Relaxed crystal structures

Ba3Tm2O5Cl2 (I4/mmm), relaxed in r2SCAN:
{"group": "I4/mmm", "cell": {"a": 4.366, "c": 24.786}, "sites": [["Ba", "2a", 0, 0, 0], ["Ba", "4e", 0, 0, 0.1609], ["Tm", "4e", 0, 0, 0.4159], ["O", "2b", 0, 0, 0.5], ["O", "8g", 0, 0.5, 0.095], ["Cl", "4e", 0, 0, 0.2956]]}

Cs3Cd2Cl7 (I4/mmm), relaxed in r2SCAN:
{"group": "I4/mmm", "cell": {"a": 5.276, "c": 27.434}, "sites": [["Cs", "2a", 0, 0, 0], ["Cs", "4e", 0, 0, 0.1815], ["Cd", "4e", 0, 0, 0.4033], ["Cl", "2b", 0, 0, 0.5], ["Cl", "8g", 0, 0.5, 0.0938], ["Cl", "4e", 0, 0, 0.3091]]}

Na7O2Cl3 (I4/mmm), relaxed in r2SCAN:
{"group": "I4/mmm", "cell": {"a": 4.429, "c": 22.999}, "sites": [["Cl", "2a", 0, 0, 0], ["Cl", "4e", 0, 0, 0.1878], ["O", "4e", 0, 0, 0.4025], ["Na", "2b", 0, 0, 0.5], ["Na", "8g", 0, 0.5, 0.0968], ["Na", "4e", 0, 0, 0.3056]]}

Na7O2Br3 (I4/mmm), relaxed in r2SCAN:
{"group": "I4/mmm", "cell": {"a": 4.502, "c": 23.839}, "sites": [["Br", "2a", 0, 0, 0], ["Br", "4e", 0, 0, 0.1879], ["O", "4e", 0, 0, 0.4046], ["Na", "2b", 0, 0, 0.5], ["Na", "8g", 0, 0.5, 0.0951], ["Na", "4e", 0, 0, 0.3101]]}

K2Na5O2Cl3 (I4/mmm), relaxed in r2SCAN:
{"group": "I4/mmm", "cell": {"a": 4.486, "c": 24.945}, "sites": [["Cl", "2a", 0, 0, 0], ["Cl", "4e", 0, 0, 0.1787], ["O", "4e", 0, 0, 0.4104], ["Na", "2b", 0, 0, 0.5], ["Na", "8g", 0, 0.5, 0.0889], ["K", "4e", 0, 0, 0.3081]]}

K2Na5O2Br2Cl (I4/mmm), relaxed in r2SCAN:
{"group": "I4/mmm", "cell": {"a": 4.563, "c": 25.437}, "sites": [["Cl", "2a", 0, 0, 0], ["Br", "4e", 0, 0, 0.1778], ["O", "4e", 0, 0, 0.4125], ["Na", "2b", 0, 0, 0.5], ["Na", "8g", 0, 0.5, 0.0862], ["K", "4e", 0, 0, 0.3115]]}

Cs3Hg2F7 (I4/mmm), relaxed in r2SCAN:
{"group": "I4/mmm", "cell": {"a": 4.62, "c": 23.629}, "sites": [["Cs", "2a", 0, 0, 0], ["Cs", "4e", 0, 0, 0.1835], ["Hg", "4e", 0, 0, 0.4032], ["F", "2b", 0, 0, 0.5], ["F", "8g", 0, 0.5, 0.0949], ["F", "4e", 0, 0, 0.308]]}

Rb2Na5O2Cl3 (I4/mmm), relaxed in r2SCAN:
{"group": "I4/mmm", "cell": {"a": 4.545, "c": 25.585}, "sites": [["Cl", "2a", 0, 0, 0], ["Cl", "4e", 0, 0, 0.1722], ["O", "4e", 0, 0, 0.4129], ["Na", "2b", 0, 0, 0.5], ["Na", "8g", 0, 0.5, 0.0862], ["Rb", "4e", 0, 0, 0.3084]]}

Rb3Cd2Cl2F5 (I4/mmm), relaxed in r2SCAN:
{"group": "I4/mmm", "cell": {"a": 4.516, "c": 24.497}, "sites": [["Rb", "2a", 0, 0, 0], ["Rb", "4e", 0, 0, 0.1684], ["Cd", "4e", 0, 0, 0.4106], ["F", "2b", 0, 0, 0.5], ["F", "8g", 0, 0.5, 0.0859], ["Cl", "4e", 0, 0, 0.3061]]}

Rb3Cd2Br2F5 (I4/mmm), relaxed in r2SCAN:
{"group": "I4/mmm", "cell": {"a": 4.568, "c": 24.988}, "sites": [["Rb", "2a", 0, 0, 0], ["Rb", "4e", 0, 0, 0.1608], ["Cd", "4e", 0, 0, 0.4127], ["F", "2b", 0, 0, 0.5], ["F", "8g", 0, 0.5, 0.0829], ["Br", "4e", 0, 0, 0.3054]]}

Rb3Cd2Br2F5 (I4/mmm), relaxed in PBEsol:
{"group": "I4/mmm", "cell": {"a": 4.553, "c": 24.847}, "sites": [["Rb", "2a", 0, 0, 0], ["Rb", "4e", 0, 0, 0.1611], ["Cd", "4e", 0, 0, 0.4123], ["F", "2b", 0, 0, 0.5], ["F", "8g", 0, 0.5, 0.0834], ["Br", "4e", 0, 0, 0.3055]]}

Cs3Cd2Cl2F5 (I4/mmm), relaxed in PBEsol:
{"group": "I4/mmm", "cell": {"a": 4.623, "c": 24.965}, "sites": [["Cs", "2a", 0, 0, 0], ["Cs", "4e", 0, 0, 0.1682], ["Cd", "4e", 0, 0, 0.4123], ["F", "2b", 0, 0, 0.5], ["F", "8g", 0, 0.5, 0.0852], ["Cl", "4e", 0, 0, 0.3107]]}

K2Na5O2Br3 (I4/mmm), relaxed in PBEsol:
{"group": "I4/mmm", "cell": {"a": 4.586, "c": 25.599}, "sites": [["Br", "2a", 0, 0, 0], ["Br", "4e", 0, 0, 0.1793], ["O", "4e", 0, 0, 0.4114], ["Na", "2b", 0, 0, 0.5], ["Na", "8g", 0, 0.5, 0.0882], ["K", "4e", 0, 0, 0.3114]]}

Cs3Cd2Cl2F5 (I4/mmm), relaxed in r2SCAN:
{"group": "I4/mmm", "cell": {"a": 4.652, "c": 25.15}, "sites": [["Cs", "2a", 0, 0, 0], ["Cs", "4e", 0, 0, 0.1681], ["Cd", "4e", 0, 0, 0.4127], ["F", "2b", 0, 0, 0.5], ["F", "8g", 0, 0.5, 0.085], ["Cl", "4e", 0, 0, 0.3108]]}

Na7O2Cl3 (I4/mmm), relaxed in r2SCAN:
{"group": "I4/mmm", "cell": {"a": 4.099, "c": 28.365}, "sites": [["Na", "2a", 0, 0, 0], ["Cl", "2b", 0, 0, 0.5], ["Cl", "4e", 0, 0, 0.1013], ["Na", "8g", 0, 0.5, 0.1543], ["O", "4e", 0, 0, 0.2974], ["Na", "4d", 0, 0.5, 0.25]]}

Na7O2Cl3 (Immm), relaxed in r2SCAN:
{"group": "Immm", "cell": {"a": 3.637, "b": 5.734, "c": 21.4}, "sites": [["Cl", "2a", 0, 0, 0], ["Na", "2d", 0.5, 0, 0.5], ["Cl", "4i", 0, 0, 0.4045], ["Na", "4j", 0.5, 0, 0.0937], ["O", "4i", 0, 0, 0.2065], ["Na", "8l", 0, 0.2511, 0.2951]]}
